Relaxed structures from a DFT study of pyrrole adsorbed on TiN(111), with a full layer of O in the places of the next N, and H on one O in three

They can include metastable forms and reference structures, such as a clean host or a free molecule. Learned potentials proposed many of the starting structures, and made any amorphous part.

A slab (C4H9N37O24Ti48), relaxed in r2SCAN+rVV10 with the first 48 atoms held:
122
Lattice="10.3475 0 0 -5.1737 8.9612 0 0 0 31" pbc="T T F"
O 1.725 0 5
O 6.898 0 5
O -0.862 1.494 5
O 4.311 1.494 5
O 1.725 2.987 5
O 6.898 2.987 5
O -0.862 4.481 5
O 4.311 4.481 5
O -3.449 5.974 5
O 1.725 5.974 5
O -0.862 7.468 5
O 4.311 7.468 5
Ti 3.449 0 5.95
Ti 8.623 0 5.95
Ti 0.862 1.494 5.95
Ti 6.036 1.494 5.95
Ti -1.725 2.987 5.95
Ti 3.449 2.987 5.95
Ti 0.862 4.481 5.95
Ti 6.036 4.481 5.95
Ti -1.725 5.974 5.95
Ti 3.449 5.974 5.95
Ti -4.311 7.468 5.95
Ti 0.862 7.468 5.95
N 0 0 7.17
N 5.174 0 7.17
N 2.587 1.494 7.17
N 7.761 1.494 7.17
N 0 2.987 7.17
N 5.174 2.987 7.17
N -2.587 4.481 7.17
N 2.587 4.481 7.17
N 0 5.974 7.17
N 5.174 5.974 7.17
N -2.587 7.468 7.17
N 2.587 7.468 7.17
Ti 1.725 0 8.389
Ti 6.898 0 8.389
Ti -0.862 1.494 8.389
Ti 4.311 1.494 8.389
Ti 1.725 2.987 8.389
Ti 6.898 2.987 8.389
Ti -0.862 4.481 8.389
Ti 4.311 4.481 8.389
Ti -3.449 5.974 8.389
Ti 1.725 5.974 8.389
Ti -0.862 7.468 8.389
Ti 4.311 7.468 8.389
N 0.861 1.497 9.616
N 6.035 1.498 9.616
N -1.72 2.988 9.615
N 3.453 2.987 9.616
N 0.86 4.477 9.613
N 6.033 4.476 9.613
N -1.726 5.979 9.615
N 3.447 5.978 9.616
N -4.307 7.468 9.616
N 0.867 7.469 9.615
N -1.727 8.958 9.614
N 3.448 8.958 9.614
Ti 5.172 0 10.838
Ti 2.587 1.493 10.841
Ti 7.761 1.493 10.838
Ti 2.586 4.479 10.84
Ti 7.758 4.48 10.834
Ti 0.001 5.976 10.836
Ti 5.173 5.973 10.837
Ti -5.172 8.96 10.841
Ti 0.002 2.988 10.859
Ti 5.173 2.989 10.856
Ti -2.586 7.47 10.856
Ti 2.589 7.47 10.856
N -0.859 1.502 12.069
N 4.316 1.501 12.069
N 1.713 2.987 12.07
N 6.886 2.987 12.069
N -0.858 4.47 12.065
N 4.318 4.47 12.069
N -3.445 5.983 12.066
N 1.73 5.983 12.068
N -0.874 7.467 12.067
N 4.298 7.468 12.071
N 1.732 8.949 12.07
N -3.444 8.953 12.072
Ti 6.074 1.423 13.248
Ti 3.37 2.989 13.249
Ti -1.683 5.904 13.245
Ti 5.956 7.467 13.249
Ti 3.491 0.067 13.252
Ti 8.667 0.074 13.262
Ti 0.893 1.435 13.252
Ti 8.546 2.988 13.259
Ti 0.9 4.546 13.255
Ti 6.078 4.551 13.255
Ti 3.49 5.904 13.25
Ti 0.781 7.466 13.251
O 2.594 1.486 14.29
O 7.755 1.49 14.268
O 2.585 4.477 14.275
O 7.758 4.481 14.268
O -0.002 5.971 14.269
O 5.173 5.97 14.273
O -0.001 8.958 14.273
O 5.177 8.953 14.271
O -0.017 2.998 14.362
O 5.176 2.985 14.385
O -2.587 7.46 14.386
O 2.585 7.466 14.385
H 5.204 2.985 15.347
H -0.012 3.097 15.337
H -2.571 7.404 15.347
H 2.573 7.47 15.347
H 2.033 1.446 16.258
H 1.928 3.873 16.764
N 1.32 1.829 16.866
H 0.096 0.105 17.123
C 1.158 3.177 17.054
C 0.186 1.17 17.253
C -0.095 3.377 17.596
C -0.707 2.101 17.727
H -0.513 4.33 17.878
H 8.659 1.891 18.119

A slab (C4H9N37O24Ti48), relaxed in r2SCAN+rVV10 with the first 48 atoms held:
122
Lattice="10.3475 0 0 -5.1737 8.9612 0 0 0 31" pbc="T T F"
O 1.725 0 5
O 6.898 0 5
O -0.862 1.494 5
O 4.311 1.494 5
O 1.725 2.987 5
O 6.898 2.987 5
O -0.862 4.481 5
O 4.311 4.481 5
O -3.449 5.974 5
O 1.725 5.974 5
O -0.862 7.468 5
O 4.311 7.468 5
Ti 3.449 0 5.95
Ti 8.623 0 5.95
Ti 0.862 1.494 5.95
Ti 6.036 1.494 5.95
Ti -1.725 2.987 5.95
Ti 3.449 2.987 5.95
Ti 0.862 4.481 5.95
Ti 6.036 4.481 5.95
Ti -1.725 5.974 5.95
Ti 3.449 5.974 5.95
Ti -4.311 7.468 5.95
Ti 0.862 7.468 5.95
N 0 0 7.17
N 5.174 0 7.17
N 2.587 1.494 7.17
N 7.761 1.494 7.17
N 0 2.987 7.17
N 5.174 2.987 7.17
N -2.587 4.481 7.17
N 2.587 4.481 7.17
N 0 5.974 7.17
N 5.174 5.974 7.17
N -2.587 7.468 7.17
N 2.587 7.468 7.17
Ti 1.725 0 8.389
Ti 6.898 0 8.389
Ti -0.862 1.494 8.389
Ti 4.311 1.494 8.389
Ti 1.725 2.987 8.389
Ti 6.898 2.987 8.389
Ti -0.862 4.481 8.389
Ti 4.311 4.481 8.389
Ti -3.449 5.974 8.389
Ti 1.725 5.974 8.389
Ti -0.862 7.468 8.389
Ti 4.311 7.468 8.389
N 0.861 1.496 9.616
N 6.034 1.498 9.616
N -1.721 2.988 9.615
N 3.453 2.987 9.617
N 0.86 4.476 9.613
N 6.033 4.478 9.614
N -1.727 5.979 9.615
N 3.447 5.978 9.616
N -4.308 7.468 9.616
N 0.867 7.469 9.616
N -1.726 8.958 9.614
N 3.447 8.958 9.613
Ti 5.173 0 10.839
Ti 2.586 1.491 10.841
Ti 7.762 1.493 10.838
Ti 2.586 4.48 10.838
Ti 7.759 4.479 10.836
Ti 0 5.973 10.834
Ti 5.171 5.974 10.839
Ti 5.172 8.96 10.84
Ti 0.002 2.988 10.855
Ti 5.175 2.99 10.857
Ti -2.587 7.471 10.859
Ti 2.589 7.471 10.857
N -0.859 1.502 12.067
N 4.314 1.499 12.072
N 1.712 2.988 12.067
N 6.884 2.988 12.069
N -0.855 4.469 12.066
N 4.318 4.47 12.07
N -3.445 5.98 12.066
N 1.73 5.983 12.067
N -0.875 7.47 12.069
N 4.3 7.468 12.072
N -3.441 8.951 12.072
N 1.73 8.95 12.068
Ti 0.901 1.428 13.242
Ti 6.077 1.424 13.249
Ti 3.368 2.988 13.249
Ti 8.541 2.989 13.248
Ti -1.684 5.91 13.249
Ti 0.781 7.466 13.249
Ti 5.967 7.468 13.247
Ti 3.488 0.066 13.277
Ti 8.66 0.071 13.254
Ti 0.904 4.552 13.253
Ti 6.078 4.554 13.26
Ti 3.492 5.905 13.251
O 10.339 0.004 14.289
O 2.579 1.494 14.272
O 7.76 1.492 14.272
O 2.583 4.478 14.272
O 7.759 4.479 14.27
O 0 5.968 14.267
O 5.171 5.971 14.276
O 0.003 8.959 14.269
O -0.004 2.99 14.385
O 5.172 2.983 14.384
O -2.575 7.45 14.364
O 2.582 7.465 14.385
H -0.022 3.033 15.346
H 5.177 2.968 15.347
H -2.594 7.343 15.338
H 2.547 7.457 15.347
H 0.588 0.086 16.238
H 5.788 6.623 16.758
N -3.892 8.649 16.858
H 2.554 1.375 17.122
C -3.771 7.297 17.052
C 2.431 0.314 17.254
C -2.53 7.062 17.608
C -1.881 8.319 17.74
H -2.144 6.098 17.899
H -0.898 8.501 18.141

A slab (C4H9N37O24Ti48), relaxed in r2SCAN+rVV10 with the first 48 atoms held:
122
Lattice="10.3475 0 0 -5.1737 8.9612 0 0 0 31" pbc="T T F"
O 1.725 0 5
O 6.898 0 5
O -0.862 1.494 5
O 4.311 1.494 5
O 1.725 2.987 5
O 6.898 2.987 5
O -0.862 4.481 5
O 4.311 4.481 5
O -3.449 5.974 5
O 1.725 5.974 5
O -0.862 7.468 5
O 4.311 7.468 5
Ti 3.449 0 5.95
Ti 8.623 0 5.95
Ti 0.862 1.494 5.95
Ti 6.036 1.494 5.95
Ti -1.725 2.987 5.95
Ti 3.449 2.987 5.95
Ti 0.862 4.481 5.95
Ti 6.036 4.481 5.95
Ti -1.725 5.974 5.95
Ti 3.449 5.974 5.95
Ti -4.311 7.468 5.95
Ti 0.862 7.468 5.95
N 0 0 7.17
N 5.174 0 7.17
N 2.587 1.494 7.17
N 7.761 1.494 7.17
N 0 2.987 7.17
N 5.174 2.987 7.17
N -2.587 4.481 7.17
N 2.587 4.481 7.17
N 0 5.974 7.17
N 5.174 5.974 7.17
N -2.587 7.468 7.17
N 2.587 7.468 7.17
Ti 1.725 0 8.389
Ti 6.898 0 8.389
Ti -0.862 1.494 8.389
Ti 4.311 1.494 8.389
Ti 1.725 2.987 8.389
Ti 6.898 2.987 8.389
Ti -0.862 4.481 8.389
Ti 4.311 4.481 8.389
Ti -3.449 5.974 8.389
Ti 1.725 5.974 8.389
Ti -0.862 7.468 8.389
Ti 4.311 7.468 8.389
N 0.861 1.497 9.616
N 6.035 1.498 9.616
N -1.72 2.987 9.615
N 3.453 2.987 9.616
N 0.86 4.477 9.613
N 6.033 4.476 9.613
N -1.726 5.978 9.616
N 3.447 5.978 9.616
N -4.307 7.468 9.616
N 0.867 7.469 9.615
N -1.727 8.958 9.614
N 3.448 8.958 9.614
Ti 5.172 0 10.838
Ti 2.587 1.493 10.841
Ti 7.761 1.493 10.838
Ti 2.586 4.479 10.84
Ti 7.759 4.48 10.835
Ti 0.001 5.976 10.837
Ti 5.173 5.973 10.838
Ti -5.172 8.96 10.84
Ti 0.002 2.988 10.858
Ti 5.173 2.989 10.856
Ti -2.586 7.47 10.856
Ti 2.588 7.47 10.856
N -0.86 1.502 12.068
N 4.316 1.501 12.069
N 1.713 2.987 12.07
N 6.886 2.987 12.069
N -0.858 4.469 12.066
N 4.318 4.47 12.07
N -3.445 5.983 12.066
N 1.73 5.982 12.069
N -0.874 7.467 12.068
N 4.298 7.468 12.071
N 1.732 8.949 12.07
N -3.444 8.952 12.072
Ti 0.893 1.434 13.249
Ti 6.074 1.423 13.248
Ti 3.371 2.989 13.249
Ti -1.683 5.904 13.245
Ti 5.955 7.467 13.25
Ti 3.491 0.066 13.252
Ti 8.666 0.074 13.262
Ti 8.546 2.988 13.259
Ti 0.899 4.545 13.257
Ti 6.077 4.551 13.255
Ti 3.489 5.903 13.252
Ti 0.781 7.466 13.252
O 2.593 1.487 14.29
O 7.755 1.49 14.267
O 2.584 4.475 14.277
O 7.757 4.48 14.268
O -0.002 5.97 14.27
O 5.173 5.97 14.273
O -0.002 8.958 14.272
O 5.176 8.953 14.269
O -0.017 2.994 14.363
O 5.176 2.985 14.385
O -2.587 7.46 14.386
O 2.585 7.467 14.385
H 5.204 2.986 15.347
H -0.008 3.07 15.341
H -2.569 7.409 15.347
H 2.578 7.476 15.348
H 2.061 1.516 16.222
H 1.736 3.915 16.805
N 1.335 1.818 16.861
C 1.043 3.139 17.087
H -4.871 8.935 17.122
C 0.291 1.04 17.275
C -0.202 3.196 17.683
C -0.674 1.864 17.805
H -0.703 4.095 18.006
H 8.734 1.547 18.228

A slab (C4H9N37O24Ti48), relaxed in r2SCAN+rVV10 with the first 48 atoms held:
122
Lattice="10.3475 0 0 -5.1737 8.9612 0 0 0 31" pbc="T T F"
O 1.725 0 5
O 6.898 0 5
O -0.862 1.494 5
O 4.311 1.494 5
O 1.725 2.987 5
O 6.898 2.987 5
O -0.862 4.481 5
O 4.311 4.481 5
O -3.449 5.974 5
O 1.725 5.974 5
O -0.862 7.468 5
O 4.311 7.468 5
Ti 3.449 0 5.95
Ti 8.623 0 5.95
Ti 0.862 1.494 5.95
Ti 6.036 1.494 5.95
Ti -1.725 2.987 5.95
Ti 3.449 2.987 5.95
Ti 0.862 4.481 5.95
Ti 6.036 4.481 5.95
Ti -1.725 5.974 5.95
Ti 3.449 5.974 5.95
Ti -4.311 7.468 5.95
Ti 0.862 7.468 5.95
N 0 0 7.17
N 5.174 0 7.17
N 2.587 1.494 7.17
N 7.761 1.494 7.17
N 0 2.987 7.17
N 5.174 2.987 7.17
N -2.587 4.481 7.17
N 2.587 4.481 7.17
N 0 5.974 7.17
N 5.174 5.974 7.17
N -2.587 7.468 7.17
N 2.587 7.468 7.17
Ti 1.725 0 8.389
Ti 6.898 0 8.389
Ti -0.862 1.494 8.389
Ti 4.311 1.494 8.389
Ti 1.725 2.987 8.389
Ti 6.898 2.987 8.389
Ti -0.862 4.481 8.389
Ti 4.311 4.481 8.389
Ti -3.449 5.974 8.389
Ti 1.725 5.974 8.389
Ti -0.862 7.468 8.389
Ti 4.311 7.468 8.389
N 0.861 1.498 9.616
N 6.035 1.498 9.616
N -1.721 2.988 9.616
N 3.454 2.987 9.616
N 0.86 4.477 9.613
N 6.034 4.477 9.614
N -1.727 5.978 9.616
N 3.448 5.979 9.615
N -4.307 7.469 9.617
N 0.866 7.468 9.615
N -1.727 8.957 9.614
N 3.447 8.959 9.614
Ti -0.001 0.001 10.841
Ti 5.175 0 10.839
Ti 2.586 1.492 10.839
Ti 7.759 1.494 10.84
Ti 2.587 4.481 10.834
Ti 7.758 4.479 10.84
Ti -0.002 5.974 10.836
Ti 5.173 5.974 10.838
Ti 0 2.988 10.859
Ti 5.176 2.988 10.857
Ti -2.586 7.469 10.856
Ti 2.588 7.471 10.856
N -0.856 1.501 12.071
N 4.315 1.502 12.067
N 1.712 2.986 12.069
N 6.886 2.987 12.072
N -0.856 4.472 12.067
N 4.319 4.469 12.068
N -3.444 5.982 12.069
N 1.729 5.983 12.066
N -0.876 7.468 12.069
N 4.299 7.467 12.068
N -3.445 8.953 12.074
N 1.73 8.95 12.069
Ti 8.662 0.067 13.25
Ti 6.072 1.425 13.247
Ti 3.368 2.99 13.249
Ti 8.555 2.989 13.247
Ti 3.49 5.905 13.246
Ti 0.78 7.467 13.248
Ti 5.955 7.467 13.249
Ti 3.49 0.071 13.257
Ti 0.901 1.43 13.271
Ti 0.902 4.547 13.257
Ti 6.079 4.551 13.259
Ti -1.683 5.903 13.253
O 2.59 1.491 14.269
O 7.752 1.486 14.289
O 2.587 4.481 14.267
O 7.758 4.478 14.277
O -0.001 5.97 14.27
O 5.171 5.971 14.272
O -0.001 8.957 14.273
O 5.166 8.956 14.272
O 0.012 2.998 14.365
O 5.169 2.984 14.386
O -2.589 7.466 14.385
O 2.583 7.46 14.385
H 5.133 2.982 15.347
H -0.004 3.099 15.34
H 2.565 7.409 15.346
H -2.587 7.473 15.347
H 8.295 1.492 16.234
H -1.908 3.915 16.765
N 8.999 1.857 16.865
H 10.179 0.104 17.138
C -1.158 3.2 17.063
C -0.238 1.17 17.272
C 0.088 3.367 17.633
C 0.667 2.078 17.77
H 0.521 4.309 17.93
H 1.635 1.844 18.181

A slab (C4H9N37O24Ti48), relaxed in rev-vdW-DF2 with the first 48 atoms held:
122
Lattice="10.362 0 0 -5.181 8.9737 0 0 0 31.0434" pbc="T T F"
O 1.727 0 5.007
O 6.908 0 5.007
O -0.863 1.496 5.007
O 4.317 1.496 5.007
O 1.727 2.991 5.007
O 6.908 2.991 5.007
O -0.863 4.487 5.007
O 4.317 4.487 5.007
O -3.454 5.982 5.007
O 1.727 5.982 5.007
O -0.863 7.479 5.007
O 4.317 7.479 5.007
Ti 3.454 0 5.958
Ti 8.635 0 5.958
Ti 0.863 1.496 5.958
Ti 6.045 1.496 5.958
Ti -1.727 2.991 5.958
Ti 3.454 2.991 5.958
Ti 0.863 4.487 5.958
Ti 6.045 4.487 5.958
Ti -1.727 5.982 5.958
Ti 3.454 5.982 5.958
Ti -4.317 7.479 5.958
Ti 0.863 7.479 5.958
N 0 0 7.18
N 5.181 0 7.18
N 2.591 1.496 7.18
N 7.772 1.496 7.18
N 0 2.991 7.18
N 5.181 2.991 7.18
N -2.591 4.487 7.18
N 2.591 4.487 7.18
N 0 5.982 7.18
N 5.181 5.982 7.18
N -2.591 7.479 7.18
N 2.591 7.479 7.18
Ti 1.727 0 8.401
Ti 6.908 0 8.401
Ti -0.863 1.496 8.401
Ti 4.317 1.496 8.401
Ti 1.727 2.991 8.401
Ti 6.908 2.991 8.401
Ti -0.863 4.487 8.401
Ti 4.317 4.487 8.401
Ti -3.454 5.982 8.401
Ti 1.727 5.982 8.401
Ti -0.863 7.479 8.401
Ti 4.317 7.479 8.401
N 0.862 1.499 9.629
N 6.043 1.5 9.629
N -1.723 2.993 9.629
N 3.458 2.992 9.63
N 0.862 4.483 9.627
N 6.042 4.484 9.627
N -1.729 5.987 9.629
N 3.452 5.987 9.629
N -4.314 7.479 9.629
N 0.868 7.479 9.629
N -1.728 8.971 9.627
N 3.452 8.971 9.627
Ti 0 5.982 10.85
Ti 5.181 0.001 10.853
Ti 10.361 -0.001 10.854
Ti 2.59 1.495 10.854
Ti 7.773 1.496 10.853
Ti 0.002 2.992 10.87
Ti 5.183 2.995 10.872
Ti 2.591 4.487 10.853
Ti 7.771 4.486 10.852
Ti 5.179 5.984 10.854
Ti -2.59 7.481 10.872
Ti 2.593 7.481 10.872
N -0.859 1.505 12.082
N 4.321 1.502 12.086
N 1.715 2.993 12.082
N 6.894 2.992 12.084
N -0.857 4.476 12.082
N 4.325 4.477 12.086
N -3.449 5.989 12.08
N 1.734 5.992 12.082
N -0.875 7.48 12.083
N 4.305 7.479 12.086
N -3.446 8.965 12.084
N 1.733 8.963 12.083
Ti 3.493 0.065 13.289
Ti 8.672 0.07 13.27
Ti 0.903 1.431 13.259
Ti 6.086 1.427 13.267
Ti 3.374 2.992 13.267
Ti 8.554 2.993 13.265
Ti 0.905 4.559 13.27
Ti 6.086 4.561 13.278
Ti -1.688 5.921 13.27
Ti 3.497 5.915 13.27
Ti 0.784 7.477 13.266
Ti 5.978 7.477 13.259
O 10.356 0.003 14.316
O 2.584 1.494 14.295
O 7.772 1.495 14.298
O 2.588 4.484 14.298
O 7.771 4.486 14.297
O 0.001 5.978 14.293
O 5.181 5.983 14.304
O 0.002 8.972 14.294
O -0.003 2.994 14.41
O 5.179 2.987 14.41
O -2.579 7.467 14.389
O 2.587 7.476 14.411
H -0.024 3.034 15.382
H 5.176 2.964 15.382
H -2.614 7.399 15.381
H 2.554 7.47 15.383
H 0.545 0.008 16.216
H 6.12 6.58 16.821
N -3.932 8.705 16.907
C -3.589 7.389 17.135
H 2.177 1.628 17.265
C 2.225 0.553 17.406
C -2.385 7.383 17.826
C -1.988 8.738 17.998
H -1.862 6.499 18.178
H 4.09 0.121 18.496

A slab (C4H9N37O24Ti48), relaxed in vdW-DF2 with the first 48 atoms held:
122
Lattice="10.6041 0 0 -5.3021 9.1834 0 0 0 31.7688" pbc="T T F"
O 1.768 0 5.124
O 7.069 0 5.124
O -0.883 1.531 5.124
O 4.418 1.531 5.124
O 1.768 3.061 5.124
O 7.069 3.061 5.124
O -0.883 4.592 5.124
O 4.418 4.592 5.124
O -3.535 6.122 5.124
O 1.768 6.122 5.124
O -0.883 7.653 5.124
O 4.418 7.653 5.124
Ti 3.534 0 6.098
Ti 8.837 0 6.098
Ti 0.883 1.531 6.098
Ti 6.186 1.531 6.098
Ti -1.768 3.061 6.098
Ti 3.534 3.061 6.098
Ti 0.883 4.592 6.098
Ti 6.186 4.592 6.098
Ti -1.768 6.122 6.098
Ti 3.534 6.122 6.098
Ti -4.418 7.653 6.098
Ti 0.883 7.653 6.098
N 0 0 7.348
N 5.302 0 7.348
N 2.651 1.531 7.348
N 7.953 1.531 7.348
N 0 3.061 7.348
N 5.302 3.061 7.348
N -2.651 4.592 7.348
N 2.651 4.592 7.348
N 0 6.122 7.348
N 5.302 6.122 7.348
N -2.651 7.653 7.348
N 2.651 7.653 7.348
Ti 1.768 0 8.597
Ti 7.069 0 8.597
Ti -0.883 1.531 8.597
Ti 4.418 1.531 8.597
Ti 1.768 3.061 8.597
Ti 7.069 3.061 8.597
Ti -0.883 4.592 8.597
Ti 4.418 4.592 8.597
Ti -3.535 6.122 8.597
Ti 1.768 6.122 8.597
Ti -0.883 7.653 8.597
Ti 4.418 7.653 8.597
N 0.882 1.534 9.852
N 6.184 1.536 9.853
N -1.763 3.063 9.852
N 3.539 3.061 9.853
N 0.881 4.587 9.85
N 6.182 4.588 9.851
N -1.77 6.127 9.852
N 3.532 6.127 9.852
N -4.414 7.654 9.852
N 0.888 7.654 9.852
N -1.77 9.179 9.85
N 3.532 9.179 9.85
Ti 5.302 0.001 11.098
Ti 2.649 1.528 11.1
Ti 7.953 1.53 11.098
Ti 0.002 3.063 11.13
Ti 5.304 3.066 11.131
Ti 2.651 4.591 11.098
Ti 7.951 4.591 11.098
Ti -0.001 6.12 11.094
Ti 5.299 6.123 11.099
Ti -2.65 7.657 11.133
Ti 2.653 7.656 11.132
Ti 5.3 9.182 11.097
N -0.881 1.538 12.364
N 4.42 1.536 12.367
N 1.756 3.062 12.365
N 7.057 3.062 12.366
N -0.878 4.582 12.364
N 4.424 4.583 12.368
N -3.531 6.126 12.362
N 1.772 6.13 12.364
N -0.894 7.654 12.365
N 4.407 7.653 12.367
N -3.528 9.176 12.366
N 1.772 9.175 12.365
Ti 3.581 0.078 13.604
Ti 8.881 0.082 13.583
Ti 0.929 1.454 13.572
Ti 6.233 1.452 13.579
Ti 3.441 3.061 13.579
Ti 8.743 3.064 13.578
Ti 0.932 4.675 13.584
Ti 6.233 4.678 13.592
Ti -1.72 6.049 13.581
Ti 3.585 6.043 13.583
Ti 0.792 7.653 13.577
Ti 6.106 7.653 13.568
O 10.595 0.002 14.621
O 2.645 1.528 14.606
O 7.953 1.529 14.607
O 2.648 4.59 14.607
O 7.952 4.591 14.606
O 0.001 6.118 14.603
O 5.301 6.123 14.614
O 0.001 9.181 14.604
O -0.003 3.063 14.724
O 5.3 3.058 14.724
O -2.64 7.642 14.705
O 2.647 7.651 14.725
H 5.296 3.039 15.694
H -0.017 3.091 15.694
H -2.661 7.58 15.685
H 2.618 7.644 15.695
H -4.827 9.11 16.646
H 6.223 6.705 17.235
N -4.124 8.838 17.325
C -3.758 7.52 17.564
H 2.071 1.566 17.714
C 2.139 0.5 17.847
C -2.566 7.538 18.277
C -2.193 8.906 18.457
H -2.038 6.672 18.641
H 3.983 0.091 18.968
